Relaxed structures from a DFT study of gaseous HfEt(NMe2)3; name: tris(dimethylamido)(ethyl)hafnium

They can include metastable forms and fragments. An ion may have rearranged or come apart. Learned potentials proposed many of the starting structures.

The neutral form of HfEt(NMe2)3 (8 C, 23 H, 1 Hf and 3 N atoms, singlet), relaxed in ωB97X-D3(BJ):
35
pbc="F F F"
Hf 0.11 0.035 0.097
C -1.206 2.668 -1.235
C -0.166 2.26 -0.179
H -0.909 2.338 -2.245
H -1.365 3.76 -1.294
H -2.192 2.215 -1.03
H -0.454 2.679 0.805
H 0.808 2.732 -0.413
C 1.647 -1.435 -2.3
N 0.492 -0.782 -1.729
C -0.626 -0.681 -2.649
H 2.462 -1.49 -1.56
H 1.418 -2.471 -2.62
H 2.031 -0.895 -3.188
H -1.483 -0.174 -2.167
H -0.984 -1.676 -2.981
H -0.375 -0.093 -3.553
C 1.829 -0.724 2.703
N 1.68 -0.183 1.372
C 2.908 0.366 0.826
H 0.867 -1.12 3.064
H 2.173 0.043 3.425
H 2.562 -1.554 2.731
H 3.306 1.198 1.439
H 2.733 0.775 -0.188
H 3.705 -0.399 0.733
C -2.645 -1.581 0.454
N -1.629 -0.656 0.898
C -1.925 -0.042 2.179
H -2.368 -2.018 -0.518
H -3.631 -1.089 0.335
H -2.781 -2.418 1.168
H -2.013 -0.79 2.992
H -2.863 0.546 2.158
H -1.118 0.657 2.471

The cation of HfEt(NMe2)3 (8 C, 23 H, 1 Hf and 3 N atoms, charge +1, doublet), relaxed in ωB97X-D3(BJ):
35
pbc="F F F"
Hf -0.098 0.366 -0.092
C -0.83 2.691 -1.061
C 0.403 2.503 -0.152
H -0.632 3.274 -1.972
H -1.679 3.151 -0.535
H -1.259 1.732 -1.486
H 0.362 3.155 0.731
H 1.335 2.728 -0.697
C 1.095 -0.045 -2.855
N 0.364 -0.659 -1.755
C 0.002 -2.045 -2.003
H 1.352 1.001 -2.616
H 2.038 -0.582 -3.063
H 0.495 -0.038 -3.782
H -0.529 -2.469 -1.134
H 0.897 -2.667 -2.186
H -0.663 -2.141 -2.879
C 1.388 -1.847 1.714
N 1.515 -0.515 1.18
C 2.77 0.14 1.452
H 0.393 -2.262 1.505
H 1.552 -1.834 2.807
H 2.164 -2.501 1.275
H 2.867 0.305 2.541
H 2.825 1.108 0.938
H 3.613 -0.504 1.144
C -2.585 -1.339 0.966
N -1.728 -0.168 0.94
C -2.16 0.887 1.853
H -2.225 -2.1 0.256
H -3.621 -1.084 0.683
H -2.613 -1.793 1.973
H -2.19 0.533 2.898
H -3.159 1.275 1.589
H -1.457 1.743 1.821

The anion of HfEt(NMe2)3 (8 C, 23 H, 1 Hf and 3 N atoms, charge -1, doublet), relaxed in ωB97X-D3(BJ):
35
pbc="F F F"
Hf 0.069 -0.06 0.537
C -1.275 2.647 -0.762
C -0.225 2.191 0.259
H -0.999 2.327 -1.784
H -1.421 3.746 -0.803
H -2.261 2.194 -0.555
H -0.493 2.561 1.275
H 0.751 2.664 0.038
C 1.508 -2 -1.528
N 0.385 -1.153 -1.214
C -0.536 -1.034 -2.319
H 2.185 -2.069 -0.662
H 1.195 -3.033 -1.797
H 2.099 -1.614 -2.39
H -1.383 -0.384 -2.045
H -0.96 -2.017 -2.625
H -0.056 -0.598 -3.225
C 2.878 -0.221 2.273
N 2.11 0.075 1.094
C 2.939 0.676 0.072
H 2.229 -0.672 3.04
H 3.347 0.689 2.715
H 3.71 -0.936 2.068
H 3.38 1.647 0.392
H 2.353 0.874 -0.844
H 3.788 0.02 -0.227
C -2.608 -1.736 0.411
N -2.006 -0.47 0.748
C -2.898 0.322 1.556
H -1.913 -2.352 -0.182
H -3.541 -1.61 -0.188
H -2.887 -2.329 1.313
H -3.187 -0.189 2.502
H -3.846 0.564 1.02
H -2.431 1.281 1.837
